Relaxed structures from a DFT study of Ni on Si's site at the Frank partial of interstitial type in Si (Fd-3m)

They can include metastable forms and reference structures, such as a clean host or a free molecule. Learned potentials proposed many of the starting structures, and made any amorphous part.

The defect in the dipole's cell (NiSi623), relaxed in r2SCAN:
624
Lattice="20.0514 -20.3168 -0.0005 20.2121 20.3168 -0.0013 0 0 15.3992" pbc="T T T"
Si 25.359 -12.385 0.023
Si 18.649 -9.762 0.023
Si 14.114 -9.173 0.009
Si 20.898 -9.009 0.041
Si 14.132 -6.779 0.046
Si 25.562 6.785 0.033
Si 18.793 9.026 0.036
Si 25.578 9.177 -0.001
Si 21.043 9.772 0.015
Si 14.334 12.41 0.016
Si 25.377 -10.04 0.057
Si 27.662 -9.505 0.098
Si 27.664 -7.118 0.11
Si 20.925 -6.657 0.077
Si 29.928 -6.527 0.117
Si 23.206 -5.964 0.094
Si 16.366 -5.902 0.069
Si 23.254 -3.588 0.128
Si 16.381 -3.521 0.117
Si 25.545 -2.877 0.15
Si 11.797 -2.815 0.123
Si 18.659 -2.739 0.124
Si 21.036 2.752 0.12
Si 27.915 2.833 0.102
Si 23.316 3.532 0.106
Si 16.448 3.607 0.136
Si 23.327 5.912 0.059
Si 16.491 5.984 0.096
Si 9.775 6.566 0.131
Si 18.77 6.674 0.074
Si 12.038 7.151 0.116
Si 12.035 9.535 0.096
Si 14.32 10.065 0.055
Si 29.952 -4.119 0.156
Si 25.57 -0.458 0.244
Si 18.712 -0.366 0.186
Si 20.989 0.379 0.18
Si 14.162 2.896 0.166
Si 9.755 4.168 0.178
Si 14.171 0.474 0.279
Si 11.91 -0.295 0.429
Si 27.849 0.326 0.371
Si 31.482 1.396 1.444
Si 8.298 -1.339 1.481
Si 6.009 -1.137 1.607
Si 33.76 -1.087 1.685
Si 5.945 1.125 1.664
Si 33.761 1.175 1.653
Si 22.087 18.349 1.743
Si 19.763 -19.148 1.783
Si 6.385 -4.771 1.843
Si 8.503 -3.637 1.844
Si 35.86 -1.938 1.751
Si 3.835 1.956 1.751
Si 37.839 1.987 1.785
Si 31.213 3.667 1.841
Si 33.336 4.77 1.836
Si 22.129 16.007 1.839
Si 19.94 19.158 1.763
Si 24.116 -16.061 1.879
Si 17.57 -15.991 1.857
Si 19.762 -15.201 1.87
Si 13.094 -13.22 1.869
Si 26.441 -13.248 1.947
Si 19.757 -12.87 1.907
Si 15.269 -12.234 1.896
Si 21.99 -12.141 1.925
Si 15.275 -9.877 1.93
Si 10.808 -9.581 1.895
Si 10.854 -7.201 1.891
Si 33.337 -4.717 1.894
Si 35.632 -4.236 1.879
Si 6.36 4.742 1.904
Si 28.847 7.192 1.872
Si 22.192 9.032 1.943
Si 28.89 9.577 1.883
Si 24.421 9.887 1.921
Si 17.698 12.17 1.912
Si 24.429 12.244 1.887
Si 19.937 12.885 1.898
Si 26.613 13.219 1.867
Si 13.252 13.272 1.939
Si 19.934 15.215 1.859
Si 28.74 -10.432 2.026
Si 22.012 -9.806 1.963
Si 24.287 -9.176 1.984
Si 17.503 -9.019 1.95
Si 31.001 -7.477 2.028
Si 24.311 -6.812 2.016
Si 17.52 -6.657 1.989
Si 26.591 -6.191 2.038
Si 12.976 -6.037 1.974
Si 19.782 -5.88 2.005
Si 12.965 -3.598 2.037
Si 19.816 -3.516 2.043
Si 15.226 -2.738 2.049
Si 24.476 2.751 2.034
Si 19.881 3.532 2.041
Si 26.736 3.612 2.016
Si 19.912 5.896 2.001
Si 26.72 6.045 1.961
Si 13.104 6.213 2.044
Si 22.175 6.67 1.981
Si 15.384 6.832 2.018
Si 8.692 7.504 2.04
Si 15.406 9.196 1.981
Si 17.679 9.832 1.955
Si 10.953 10.457 2.023
Si 26.631 -3.784 2.069
Si 28.908 -3.132 2.116
Si 22.106 -2.784 2.056
Si 22.143 -0.407 2.104
Si 17.569 0.423 2.118
Si 24.418 0.354 2.142
Si 17.593 2.8 2.063
Si 10.789 3.159 2.138
Si 13.067 3.804 2.082
Si 15.302 -0.341 2.175
Si 28.836 -0.692 2.384
Si 10.87 0.719 2.43
Si 8.817 -0.066 3.345
Si 30.888 0.097 3.269
Si 5.033 -1.929 3.555
Si 32.539 -1.58 3.577
Si 7.136 1.596 3.591
Si 34.682 1.944 3.622
Si 20.768 -18.343 3.712
Si 2.878 -1.16 3.661
Si 36.853 -1.141 3.681
Si 2.851 1.153 3.685
Si 36.829 1.171 3.691
Si 18.936 18.353 3.696
Si 20.833 -16.001 3.791
Si 23.049 -15.262 3.808
Si 16.473 -15.225 3.784
Si 16.433 -12.905 3.82
Si 23.078 -12.948 3.848
Si 18.645 -12.098 3.836
Si 11.957 -10.244 3.818
Si 9.707 -6.548 3.808
Si 5.182 -4.22 3.76
Si 9.726 -4.156 3.792
Si 32.248 -3.865 3.814
Si 7.44 3.881 3.826
Si 29.969 4.168 3.779
Si 34.52 4.232 3.77
Si 29.989 6.554 3.796
Si 32.128 7.707 3.796
Si 25.578 9.178 3.849
Si 27.742 10.239 3.811
Si 21.048 12.112 3.827
Si 27.785 12.605 3.795
Si 23.261 12.919 3.808
Si 16.613 12.963 3.842
Si 23.225 15.241 3.77
Si 16.645 15.275 3.805
Si 18.862 16.011 3.782
Si 25.356 -12.39 3.873
Si 25.372 -10.046 3.907
Si 18.649 -9.758 3.873
Si 27.655 -9.515 3.948
Si 14.116 -9.17 3.858
Si 20.897 -9.009 3.891
Si 14.133 -6.777 3.895
Si 20.922 -6.658 3.927
Si 23.201 -5.968 3.944
Si 16.367 -5.901 3.918
Si 23.327 5.913 3.908
Si 16.491 5.984 3.946
Si 18.769 6.675 3.922
Si 25.561 6.787 3.883
Si 18.793 9.028 3.883
Si 12.034 9.532 3.946
Si 21.044 9.772 3.865
Si 14.318 10.062 3.904
Si 14.334 12.406 3.865
Si 27.653 -7.133 3.96
Si 29.916 -6.548 3.968
Si 29.935 -4.152 4.006
Si 23.244 -3.592 3.979
Si 16.381 -3.52 3.966
Si 25.53 -2.882 4.001
Si 11.797 -2.816 3.973
Si 18.66 -2.738 3.972
Si 18.713 -0.365 4.031
Si 20.991 0.38 4.022
Si 21.036 2.753 3.968
Si 27.898 2.829 3.952
Si 14.163 2.896 4.015
Si 23.315 3.532 3.953
Si 16.449 3.607 3.985
Si 9.753 4.166 4.028
Si 9.773 6.564 3.98
Si 12.037 7.148 3.965
Si 25.524 -0.46 4.104
Si 14.172 0.473 4.127
Si 27.782 0.312 4.23
Si 11.911 -0.296 4.277
Si 8.296 -1.34 5.331
Si 31.399 1.36 5.266
Si 6.008 -1.137 5.459
Si 33.734 -1.112 5.512
Si 5.938 1.124 5.528
Si 33.678 1.149 5.503
Si 19.748 -19.147 5.632
Si 35.844 -1.944 5.6
Si 3.825 1.953 5.622
Si 37.817 1.982 5.627
Si 22.085 18.349 5.597
Si 19.938 19.158 5.62
Si 24.114 -16.064 5.732
Si 17.561 -15.994 5.706
Si 19.756 -15.204 5.72
Si 13.081 -13.212 5.726
Si 15.263 -12.234 5.747
Si 10.813 -9.589 5.747
Si 10.857 -7.207 5.742
Si 6.384 -4.773 5.695
Si 33.327 -4.729 5.743
Si 35.622 -4.243 5.724
Si 8.502 -3.638 5.694
Si 31.192 3.647 5.678
Si 33.309 4.781 5.697
Si 28.839 7.21 5.73
Si 28.887 9.587 5.739
Si 24.428 12.245 5.738
Si 19.938 12.884 5.749
Si 26.614 13.216 5.717
Si 19.938 15.215 5.71
Si 22.131 16.007 5.691
Si 26.438 -13.251 5.798
Si 19.753 -12.873 5.758
Si 21.986 -12.145 5.776
Si 15.271 -9.878 5.781
Si 22.008 -9.81 5.814
Si 24.282 -9.182 5.834
Si 17.5 -9.021 5.801
Si 17.516 -6.659 5.84
Si 12.977 -6.038 5.824
Si 6.358 4.739 5.755
Si 26.717 6.047 5.811
Si 22.175 6.67 5.831
Si 22.192 9.032 5.793
Si 15.406 9.196 5.832
Si 17.682 9.823 5.809
Si 24.421 9.888 5.771
Si 17.703 12.158 5.77
Si 13.248 13.263 5.79
Si 28.736 -10.438 5.877
Si 30.997 -7.489 5.878
Si 24.303 -6.819 5.866
Si 26.582 -6.202 5.888
Si 19.778 -5.883 5.855
Si 26.618 -3.795 5.917
Si 12.967 -3.599 5.887
Si 19.81 -3.519 5.894
Si 22.097 -2.787 5.907
Si 15.227 -2.738 5.899
Si 24.465 2.749 5.886
Si 17.594 2.8 5.912
Si 19.881 3.533 5.891
Si 26.725 3.61 5.866
Si 13.068 3.803 5.931
Si 19.911 5.899 5.852
Si 13.104 6.212 5.894
Si 15.384 6.832 5.868
Si 8.69 7.499 5.891
Si 10.951 10.449 5.874
Si 28.894 -3.151 5.96
Si 22.119 -0.41 5.957
Si 15.304 -0.341 6.024
Si 17.572 0.423 5.966
Si 24.381 0.353 5.997
Si 10.79 3.158 5.988
Si 28.802 -0.712 6.223
Si 10.876 0.719 6.278
Si 30.854 0.078 7.106
Si 8.826 -0.069 7.192
Si 5.032 -1.928 7.406
Si 32.519 -1.588 7.416
Si 7.154 1.595 7.437
Si 2.876 -1.158 7.513
Si 36.831 -1.143 7.532
Si 2.809 1.155 7.549
Si 36.794 1.169 7.532
Si 34.64 1.933 7.466
Si 18.919 18.356 7.548
Si 20.711 -18.348 7.585
Si 20.822 -16.006 7.643
Si 16.463 -15.232 7.634
Si 5.179 -4.218 7.611
Si 9.727 -4.155 7.64
Si 29.961 4.161 7.621
Si 34.508 4.224 7.616
Si 29.987 6.55 7.644
Si 27.785 12.606 7.648
Si 23.222 15.242 7.623
Si 16.643 15.277 7.65
Si 18.859 16.013 7.629
Si 23.041 -15.267 7.659
Si 23.071 -12.953 7.7
Si 16.427 -12.912 7.67
Si 25.351 -12.394 7.724
Si 18.639 -12.104 7.686
Si 11.958 -10.249 7.677
Si 18.645 -9.763 7.724
Si 14.116 -9.174 7.711
Si 20.893 -9.013 7.742
Si 14.133 -6.78 7.747
Si 9.707 -6.548 7.656
Si 32.239 -3.873 7.662
Si 7.443 3.882 7.675
Si 25.56 6.787 7.733
Si 32.128 7.699 7.661
Si 18.793 9.029 7.74
Si 25.578 9.179 7.699
Si 21.043 9.772 7.716
Si 27.741 10.241 7.667
Si 21.047 12.113 7.678
Si 14.333 12.406 7.717
Si 23.261 12.92 7.66
Si 16.612 12.964 7.692
Si 25.367 -10.051 7.758
Si 27.652 -9.521 7.798
Si 27.647 -7.14 7.809
Si 20.917 -6.662 7.778
Si 29.911 -6.558 7.816
Si 23.195 -5.974 7.794
Si 16.367 -5.903 7.77
Si 23.236 -3.597 7.829
Si 16.381 -3.521 7.818
Si 25.52 -2.891 7.85
Si 11.799 -2.816 7.822
Si 18.659 -2.739 7.825
Si 21.033 2.752 7.82
Si 27.888 2.825 7.798
Si 23.312 3.532 7.806
Si 16.45 3.607 7.836
Si 23.325 5.913 7.759
Si 16.491 5.984 7.796
Si 9.774 6.565 7.831
Si 18.77 6.676 7.776
Si 12.038 7.148 7.816
Si 12.035 9.531 7.797
Si 14.319 10.062 7.755
Si 29.926 -4.163 7.85
Si 25.496 -0.468 7.947
Si 18.709 -0.366 7.886
Si 20.984 0.379 7.879
Si 14.163 2.897 7.865
Si 9.756 4.167 7.878
Si 14.175 0.474 7.978
Si 11.914 -0.296 8.127
Si 27.744 0.303 8.057
Si 31.387 1.352 9.072
Si 8.301 -1.341 9.179
Si 6.014 -1.138 9.306
Si 33.709 -1.103 9.348
Si 5.951 1.124 9.365
Si 33.661 1.159 9.385
Si 22.079 18.354 9.445
Si 19.663 -19.146 9.509
Si 6.385 -4.771 9.543
Si 8.504 -3.638 9.543
Si 35.823 -1.935 9.457
Si 3.841 1.955 9.455
Si 37.699 1.97 9.519
Si 31.184 3.635 9.519
Si 22.123 16.011 9.542
Si 19.929 19.161 9.469
Si 24.116 -16.062 9.58
Si 17.545 -16.007 9.557
Si 19.743 -15.214 9.571
Si 13.087 -13.241 9.588
Si 26.44 -13.25 9.648
Si 19.742 -12.883 9.61
Si 15.26 -12.247 9.601
Si 21.978 -12.152 9.627
Si 15.271 -9.887 9.634
Si 10.809 -9.583 9.596
Si 10.855 -7.202 9.591
Si 33.332 -4.722 9.59
Si 35.624 -4.237 9.568
Si 6.36 4.741 9.604
Si 33.315 4.74 9.564
Si 28.843 7.197 9.584
Si 22.192 9.031 9.643
Si 28.889 9.58 9.592
Si 24.421 9.887 9.622
Si 17.697 12.173 9.628
Si 24.429 12.245 9.587
Si 19.935 12.887 9.6
Si 26.613 13.22 9.567
Si 13.249 13.269 9.64
Si 19.929 15.218 9.562
Si 28.738 -10.434 9.727
Si 22.002 -9.816 9.664
Si 24.277 -9.188 9.685
Si 17.497 -9.026 9.653
Si 30.999 -7.484 9.729
Si 24.297 -6.827 9.717
Si 17.516 -6.662 9.691
Si 26.575 -6.212 9.737
Si 12.976 -6.037 9.675
Si 19.778 -5.884 9.707
Si 12.966 -3.598 9.738
Si 19.811 -3.52 9.746
Si 15.226 -2.738 9.75
Si 24.466 2.749 9.737
Si 19.881 3.532 9.743
Si 26.725 3.612 9.715
Si 19.912 5.896 9.702
Si 26.716 6.046 9.66
Si 13.105 6.213 9.745
Si 22.175 6.669 9.682
Si 15.385 6.832 9.718
Si 8.692 7.502 9.741
Si 15.406 9.197 9.683
Si 17.678 9.833 9.664
Si 10.953 10.452 9.725
Si 26.603 -3.811 9.766
Si 28.874 -3.175 9.803
Si 22.099 -2.787 9.76
Si 22.123 -0.409 9.812
Si 17.57 0.423 9.82
Si 17.593 2.8 9.763
Si 10.79 3.159 9.838
Si 13.069 3.804 9.781
Si 15.303 -0.341 9.876
Si 24.389 0.353 9.856
Si 28.728 -0.749 10.028
Si 10.875 0.719 10.128
Si 30.784 -0.013 10.83
Si 8.825 -0.069 11.041
Si 5.035 -1.928 11.252
Si 32.544 -1.552 11.298
Si 7.151 1.596 11.285
Si 20.747 -18.345 11.399
Si 2.881 -1.159 11.357
Si 36.84 -1.135 11.377
Si 2.836 1.153 11.374
Si 36.629 1.165 11.441
Si 18.923 18.357 11.397
Si 20.829 -16.003 11.489
Si 16.438 -15.281 11.491
Si 23.046 -15.262 11.507
Si 16.407 -12.947 11.524
Si 23.077 -12.948 11.548
Si 18.624 -12.122 11.538
Si 11.954 -10.246 11.521
Si 9.706 -6.547 11.506
Si 5.181 -4.218 11.459
Si 9.726 -4.155 11.491
Si 32.273 -3.847 11.515
Si 34.369 1.783 11.526
Si 7.443 3.882 11.525
Si 29.983 4.14 11.483
Si 34.487 4.116 11.492
Si 29.992 6.538 11.502
Si 32.125 7.704 11.506
Si 25.578 9.177 11.549
Si 27.74 10.242 11.515
Si 21.048 12.112 11.526
Si 27.784 12.608 11.496
Si 23.261 12.92 11.508
Si 23.223 15.242 11.469
Si 16.624 15.312 11.519
Si 18.851 16.017 11.483
Si 25.357 -12.387 11.573
Si 25.375 -10.042 11.607
Si 18.639 -9.776 11.574
Si 27.66 -9.508 11.649
Si 14.114 -9.174 11.56
Si 20.889 -9.018 11.592
Si 14.132 -6.78 11.596
Si 20.918 -6.665 11.628
Si 23.198 -5.972 11.645
Si 16.366 -5.903 11.619
Si 27.898 2.831 11.644
Si 23.326 5.912 11.61
Si 16.491 5.984 11.646
Si 18.77 6.674 11.624
Si 25.561 6.785 11.584
Si 18.793 9.026 11.587
Si 12.035 9.534 11.647
Si 21.043 9.772 11.565
Si 14.319 10.066 11.605
Si 14.332 12.411 11.567
Si 16.605 12.99 11.552
Si 27.66 -7.123 11.66
Si 29.926 -6.534 11.666
Si 29.952 -4.13 11.699
Si 23.244 -3.595 11.682
Si 16.38 -3.521 11.668
Si 25.531 -2.883 11.702
Si 11.798 -2.815 11.672
Si 18.659 -2.739 11.675
Si 18.711 -0.366 11.737
Si 20.987 0.379 11.733
Si 21.035 2.752 11.671
Si 14.163 2.897 11.716
Si 23.315 3.531 11.658
Si 16.449 3.607 11.686
Si 9.756 4.168 11.728
Si 9.775 6.566 11.681
Si 12.039 7.15 11.666
Si 25.524 -0.461 11.805
Si 14.173 0.474 11.828
Si 27.788 0.319 11.919
Si 11.912 -0.295 11.978
Si 31.302 1.304 12.69
Si 8.299 -1.34 13.029
Si 6.011 -1.137 13.155
Si 33.7 -0.842 13.206
Si 5.947 1.125 13.214
Si 19.728 -19.148 13.311
Si 35.777 -1.832 13.296
Si 3.836 1.956 13.3
Si 37.784 1.964 13.305
Si 22.088 18.349 13.291
Si 19.943 19.159 13.311
Si 24.117 -16.061 13.428
Si 17.563 -16.011 13.407
Si 19.754 -15.207 13.417
Si 13.08 -13.217 13.434
Si 10.81 -9.583 13.444
Si 10.855 -7.202 13.441
Si 6.384 -4.771 13.393
Si 33.323 -4.718 13.447
Si 35.59 -4.159 13.426
Si 8.502 -3.637 13.392
Ni 33.308 1.317 13.424
Si 31.261 3.59 13.364
Si 33.352 4.774 13.413
Si 28.842 7.201 13.43
Si 28.888 9.583 13.438
Si 24.429 12.245 13.436
Si 19.937 12.886 13.447
Si 26.613 13.219 13.416
Si 19.934 15.216 13.407
Si 22.129 16.007 13.389
Si 26.441 -13.248 13.497
Si 19.752 -12.876 13.456
Si 15.261 -12.242 13.451
Si 21.988 -12.142 13.475
Si 15.273 -9.883 13.482
Si 22.014 -9.805 13.513
Si 24.291 -9.17 13.534
Si 17.499 -9.023 13.501
Si 17.517 -6.66 13.54
Si 12.976 -6.037 13.524
Si 6.361 4.742 13.453
Si 26.719 6.043 13.51
Si 22.175 6.67 13.531
Si 22.192 9.032 13.493
Si 15.406 9.197 13.532
Si 17.68 9.828 13.508
Si 24.421 9.887 13.471
Si 17.699 12.165 13.469
Si 13.252 13.272 13.491
Si 28.74 -10.431 13.577
Si 31.001 -7.476 13.579
Si 24.32 -6.803 13.565
Si 26.605 -6.174 13.587
Si 19.779 -5.883 13.556
Si 26.657 -3.757 13.615
Si 12.965 -3.598 13.587
Si 19.813 -3.518 13.595
Si 22.102 -2.786 13.609
Si 15.226 -2.738 13.599
Si 24.473 2.748 13.588
Si 17.593 2.8 13.613
Si 19.881 3.532 13.592
Si 26.736 3.606 13.569
Si 13.068 3.804 13.631
Si 19.912 5.896 13.552
Si 13.105 6.213 13.594
Si 15.384 6.832 13.568
Si 8.693 7.504 13.59
Si 10.953 10.458 13.574
Si 28.947 -3.091 13.653
Si 22.133 -0.409 13.664
Si 15.302 -0.341 13.726
Si 17.57 0.423 13.67
Si 24.403 0.352 13.709
Si 10.79 3.159 13.687
Si 28.932 -0.619 13.895
Si 10.873 0.719 13.978
Si 31.066 0.203 14.786
Si 8.822 -0.069 14.891
Si 5.034 -1.928 15.103
Si 32.609 -1.554 15.121
Si 7.148 1.596 15.134
Si 34.684 1.835 15.08
Si 20.744 -18.343 15.244
Si 2.879 -1.158 15.207
Si 36.858 -1.133 15.224
Si 2.833 1.155 15.223
Si 18.935 18.349 15.237
Si 20.831 -16.001 15.338
Si 16.465 -15.246 15.336
Si 5.181 -4.218 15.309
Si 9.725 -4.154 15.34
Si 36.849 1.175 15.259
Si 30.004 4.124 15.311
Si 34.536 4.145 15.313
Si 29.997 6.526 15.333
Si 27.784 12.607 15.345
Si 23.224 15.24 15.319
Si 16.631 15.308 15.336
Si 18.86 16.011 15.328
Si 23.048 -15.261 15.356
Si 16.43 -12.922 15.369
Si 23.079 -12.946 15.396
Si 18.641 -12.105 15.384
Si 11.952 -10.243 15.372
Si 9.706 -6.546 15.355
Si 32.267 -3.839 15.364
Si 7.443 3.882 15.374
Si 32.121 7.709 15.355
Si 27.74 10.242 15.363
Si 21.048 12.113 15.375
Si 23.261 12.919 15.358
Si 16.607 12.987 15.381
